Relaxed structures: NaAcPo2

Films of NaAcPo2 were cut with (10-10) or (11-20) faces. Each has the bulk's composition, and bare surfaces. Indices refer to the conventional cell of the ordered crystal (R-3m). On the cubic axes of the simpler crystal in which Na and Ac aren't told apart, (10-10) is of the type {211} and (11-20) is of the type {110}. The in-plane lattice was held at the bulk's, and all atoms relaxed.

NaAcPo2 (R-3m), relaxed in PBEsol (VASP):
{"group": "R-3m", "cell": {"a": 4.804, "c": 22.715}, "sites": [["Ac", "3b", 0, 0, 0.5], ["Na", "3a", 0, 0, 0], ["Po", "6c", 0, 0, 0.2514]]}

NaAcPo2 (R-3m), relaxed in r2SCAN (VASP):
{"group": "R-3m", "cell": {"a": 4.858, "c": 23.141}, "sites": [["Ac", "3b", 0, 0, 0.5], ["Na", "3a", 0, 0, 0], ["Po", "6c", 0, 0, 0.2512]]}

The (10-10) surface of NaAcPo2 (R-3m), 8.3 Å film, relaxed in HSE06 (VASP):
24
Lattice="4.8491 0 0 0 23.122 0 0 0 19.9343" pbc="T T F"
Po 2.425 7.754 6.203
Na 2.425 14.992 6.884
Po 2.425 21.998 6.984
Ac 2.425 4.519 7.134
Po 0 13.071 7.253
Na 0 7.243 8.065
Ac 2.425 10.848 8.111
Ac 0 20.136 8.119
Po 0 2.747 8.346
Po 2.425 17.596 8.593
Na 2.425 0.441 9.757
Po 0 9.51 9.933
Po 2.425 5.905 10.002
Na 0 14.973 10.177
Po 0 20.941 11.341
Po 2.425 12.668 11.588
Ac 0 4.567 11.823
Ac 2.425 18.401 11.815
Na 2.425 8.172 11.869
Po 2.425 2.344 12.682
Ac 0 10.895 12.8
Po 0 16.538 12.95
Na 0 0.422 13.05
Po 0 7.66 13.731

The (10-10) surface of NaAcPo2 (R-3m), 8.3 Å film, relaxed in PBEsol (VASP):
24
Lattice="4.8038 0 0 0 22.7138 0 0 0 19.9343" pbc="T T F"
Po 2.402 7.332 6.252
Na 2.402 14.729 6.759
Po 0 12.796 7.05
Po 2.402 21.826 7.156
Ac 2.402 4.19 7.387
Ac 2.402 10.602 7.961
Na 0 6.947 8.122
Ac 0 19.9 8.189
Po 2.402 17.351 8.505
Po 0 2.598 8.859
Po 0 9.338 9.818
Na 0 14.729 9.869
Na 2.402 0.414 10.065
Po 2.402 5.804 10.116
Po 2.402 12.545 11.075
Po 0 20.506 11.429
Ac 2.402 17.957 11.745
Na 2.402 8.196 11.812
Ac 0 4.541 11.974
Ac 0 10.953 12.547
Po 0 16.03 12.778
Po 2.402 2.346 12.884
Na 0 0.414 13.175
Po 0 7.811 13.682

The (10-10) surface of NaAcPo2 (R-3m), 8.3 Å film, relaxed in r2SCAN (VASP):
24
Lattice="4.8581 0 0 0 23.1408 0 0 0 19.9343" pbc="T T F"
Po 2.429 7.744 6.207
Na 2.429 15.009 6.865
Po 2.429 22.002 6.967
Ac 2.429 4.496 7.143
Po 0 13.105 7.244
Na 0 7.241 8.073
Ac 2.429 10.872 8.094
Ac 0 20.134 8.104
Po 0 2.709 8.369
Po 2.429 17.58 8.611
Na 2.429 0.438 9.739
Po 0 9.523 9.924
Po 2.429 5.904 10.01
Na 0 14.989 10.195
Po 0 20.988 11.324
Po 2.429 12.718 11.566
Ac 0 4.555 11.84
Ac 2.429 18.434 11.83
Na 2.429 8.187 11.861
Po 2.429 2.322 12.69
Ac 0 10.932 12.791
Po 0 16.566 12.967
Na 0 0.419 13.069
Po 0 7.683 13.727

The (11-20) surface of NaAcPo2 (R-3m), 12.0 Å film, relaxed in HSE06 (VASP):
20
Lattice="8.2 0.0226 0 -2.8893 7.8863 0 0 0 22.6085" pbc="T T F"
Po 1.455 1.922 6.355
Po 3.856 5.987 6.355
Ac 4.1 0.011 6.705
Na -1.445 3.943 6.716
Na 0 0 8.635
Ac 2.655 3.954 8.76
Po 5.488 1.998 8.903
Po -0.178 5.911 8.903
Ac 4.1 0.011 11.304
Po 1.352 1.992 11.304
Na -1.445 3.943 11.304
Po 3.959 5.917 11.304
Po 5.488 1.998 13.705
Po -0.178 5.911 13.705
Ac 2.655 3.954 13.849
Na 0 0 13.974
Ac 4.1 0.011 15.903
Na -1.445 3.943 15.893
Po 1.455 1.922 16.253
Po 3.856 5.987 16.253

The (11-20) surface of NaAcPo2 (R-3m), 12.0 Å film, relaxed in PBEsol (VASP):
20
Lattice="8.0633 0.0004 0 -2.8622 7.8126 0 0 0 22.6085" pbc="T T F"
Po 1.404 1.899 6.403
Po 3.797 5.914 6.403
Ac 4.032 0 6.739
Na -1.431 3.906 6.702
Na 0 0 8.71
Ac 2.601 3.906 8.788
Po 5.407 1.967 8.927
Po -0.206 5.846 8.927
Ac 4.032 0 11.304
Po 1.301 1.961 11.304
Na -1.431 3.906 11.304
Po 3.9 5.852 11.304
Po 5.407 1.967 13.682
Po -0.206 5.846 13.682
Ac 2.601 3.906 13.82
Na 0 0 13.899
Ac 4.032 0 15.87
Na -1.431 3.906 15.907
Po 1.404 1.899 16.205
Po 3.797 5.914 16.205

The (11-20) surface of NaAcPo2 (R-3m), 12.0 Å film, relaxed in r2SCAN (VASP):
20
Lattice="8.2077 0.0198 0 -2.8946 7.901 0 0 0 22.6085" pbc="T T F"
Po 1.435 1.919 6.36
Po 3.878 6.002 6.36
Ac 4.104 0.01 6.678
Na -1.447 3.95 6.701
Na 0 0 8.674
Ac 2.657 3.96 8.755
Po 5.5 1.994 8.891
Po -0.187 5.927 8.891
Ac 4.104 0.01 11.304
Po 1.341 1.994 11.304
Na -1.447 3.95 11.304
Po 3.972 5.927 11.304
Po 5.5 1.994 13.717
Po -0.187 5.927 13.717
Na 0 0 13.934
Ac 2.657 3.96 13.854
Ac 4.104 0.01 15.931
Na -1.447 3.95 15.907
Po 1.435 1.919 16.248
Po 3.878 6.002 16.248
